Relaxed surfaces of Co3LiNi4Si14 (Immm)

Miller indices refer to the conventional cell with roughly a = 3.8 Å, b = 26.6 Å, c = 5.4 Å. A slab's termination, or an adsorbate's site, needn't be the most stable one. Unless it was free, the lattice is the bulk crystal's, which may come from another functional.

A (101) slab (12 Co, 4 Li, 16 Ni and 56 Si atoms), relaxed in r2SCAN with the first 36 atoms held:
88
Lattice="6.5916 0 0 -3.2958 13.2778 0 0 0 25.7526" pbc="T T F"
Si 4.335 0 10.85
Si 1.169 1.975 10.941
Si 4.407 3.805 10.901
Si 1.124 5.693 10.909
Si 4.419 7.585 10.909
Si 1.112 9.472 10.901
Si -2.126 11.303 10.941
Co 2.224 0 11.684
Ni 5.52 1.877 11.684
Co 2.224 3.84 11.684
Ni -1.072 5.689 11.684
Ni 2.224 7.589 11.684
Co -1.072 9.438 11.684
Ni 2.224 11.401 11.684
Si 3.279 1.975 12.426
Si -0.017 11.303 12.426
Si 0.113 0 12.518
Si 0.041 3.805 12.467
Si 3.325 5.693 12.458
Si 0.029 7.585 12.458
Si 3.337 9.472 12.467
Li 4.428 0 13.235
Si 2.152 0 13.952
Si 5.577 1.975 14.044
Si 2.224 3.805 14.003
Si -1.06 5.693 14.012
Si 2.236 7.585 14.012
Si -1.072 9.472 14.003
Si 2.281 11.303 14.044
Co 0.041 0 14.786
Ni 3.336 1.877 14.786
Co 0.041 3.84 14.786
Ni 3.336 5.689 14.786
Ni 0.041 7.589 14.786
Co 3.336 9.438 14.786
Ni 0.041 11.401 14.786
Li 2.26 0 6.614
Si 6.523 -0.001 7.76
Si 3.322 5.681 7.939
Si 0.027 7.596 7.939
Si 3.355 1.956 7.975
Si -0.005 3.804 7.958
Si 3.29 9.472 7.958
Si 0.059 11.321 7.975
Co 4.41 -0.001 8.563
Ni 1.117 1.864 8.573
Co 4.418 3.827 8.629
Ni 1.116 5.682 8.591
Ni 4.412 7.596 8.592
Co 1.122 9.45 8.629
Ni -2.179 11.413 8.572
Si 5.482 1.942 9.291
Si -1.08 5.702 9.347
Si 2.216 7.575 9.347
Si 2.186 11.335 9.29
Si 2.29 0 9.357
Si 2.227 3.797 9.353
Si -1.069 9.48 9.353
Li 0.035 0 10.161
Si 1.087 1.976 15.547
Si -2.209 11.301 15.547
Si 4.452 3.798 15.598
Si 1.14 5.689 15.58
Si 4.436 7.589 15.579
Si 1.156 9.479 15.598
Si 4.543 -0.001 15.683
Li 2.225 0 16.316
Si 0.04 3.799 17.125
Si 3.354 5.692 17.135
Si 0.058 7.586 17.135
Si 3.336 9.478 17.125
Si 6.57 0 17.196
Si 3.38 1.945 17.185
Si 0.084 11.332 17.185
Co 4.412 0 17.921
Ni 1.151 1.883 17.882
Co 4.452 3.818 17.864
Ni 1.159 5.687 17.886
Ni 4.455 7.591 17.886
Co 1.156 9.459 17.865
Ni -2.144 11.395 17.882
Si 5.516 1.917 18.54
Si 2.273 3.795 18.546
Si -1.047 5.676 18.549
Si 2.249 7.602 18.549
Si -1.023 9.483 18.546
Si 2.221 11.361 18.54
Si 2.268 0 18.735

A (071) slab (12 Co, 4 Li, 16 Ni and 56 Si atoms), relaxed in r2SCAN with the first 36 atoms held:
88
Lattice="3.7939 0 0 1.897 23.07 0 0 0 25.7909" pbc="T T F"
Ni 1.897 1.124 10.989
Co 3.794 4.408 11.005
Ni 1.897 7.692 11.022
Co 3.794 11.026 10.967
Ni 1.897 14.294 11.006
Ni 3.794 17.592 11.004
Co 1.897 20.86 11.043
Si 1.897 5.427 11.722
Si 3.794 8.898 11.75
Si 1.897 12.098 11.764
Si 3.794 15.4 11.78
Si 1.897 18.693 11.784
Si 3.794 21.971 11.783
Si 3.794 2.216 11.878
Li 3.794 6.612 12.556
Si 3.794 11.008 13.235
Si 1.897 1.126 13.349
Si 1.897 14.323 13.33
Si 3.794 17.601 13.329
Si 1.897 20.894 13.333
Si 3.794 4.326 13.363
Si 1.897 7.797 13.39
Co 3.794 2.198 14.145
Ni 1.897 5.532 14.091
Co 3.794 8.816 14.107
Ni 1.897 12.1 14.124
Co 3.794 15.434 14.069
Ni 1.897 18.702 14.108
Ni 3.794 22 14.106
Si 1.897 9.835 14.825
Si 3.794 0.031 14.886
Si 1.897 3.309 14.885
Si 3.794 13.306 14.852
Si 1.897 16.506 14.866
Si 3.794 19.808 14.882
Si 3.794 6.624 14.98
Si 3.793 2.136 7.068
Si 1.896 5.541 7.24
Si 3.793 8.78 7.225
Si 1.896 12.105 7.207
Si 3.793 15.436 7.285
Si 1.896 18.629 7.264
Si 3.793 21.942 7.263
Ni 1.896 3.282 7.896
Co 3.793 6.619 7.895
Ni 1.897 9.913 7.887
Ni 3.793 13.194 7.889
Ni 3.793 19.761 7.919
Co 1.896 23.041 7.918
Co 1.896 16.475 7.964
Si 1.897 1.018 8.538
Si 3.794 4.46 8.6
Si 1.897 7.711 8.639
Si 1.897 14.294 8.646
Si 3.794 11.007 8.652
Si 3.794 17.577 8.671
Si 1.897 20.861 8.689
Li 3.794 2.178 9.493
Si 3.794 6.588 10.113
Si 1.897 9.926 10.203
Si 3.794 13.19 10.2
Si 1.897 16.494 10.207
Si 3.793 19.798 10.237
Si 1.896 22.961 10.217
Si 1.897 3.397 10.263
Li 3.794 11.028 15.61
Si 3.794 15.422 16.371
Si 1.897 18.715 16.44
Si 3.794 2.222 16.45
Si 1.897 5.508 16.464
Si 3.794 8.751 16.502
Si 3.794 22.017 16.454
Si 1.897 12.171 16.555
Co 3.794 19.827 17.128
Ni 3.794 0.038 17.211
Ni 1.897 3.313 17.216
Co 3.794 6.598 17.207
Ni 1.897 9.93 17.21
Co 3.794 13.244 17.184
Ni 1.898 16.512 17.25
Si 1.897 14.289 17.785
Si 3.794 17.719 17.819
Si 1.898 20.88 17.79
Si 1.897 1.128 17.892
Si 3.794 4.439 17.877
Si 1.897 7.667 17.854
Si 3.794 11.055 18.017
Li 3.794 15.456 19.09
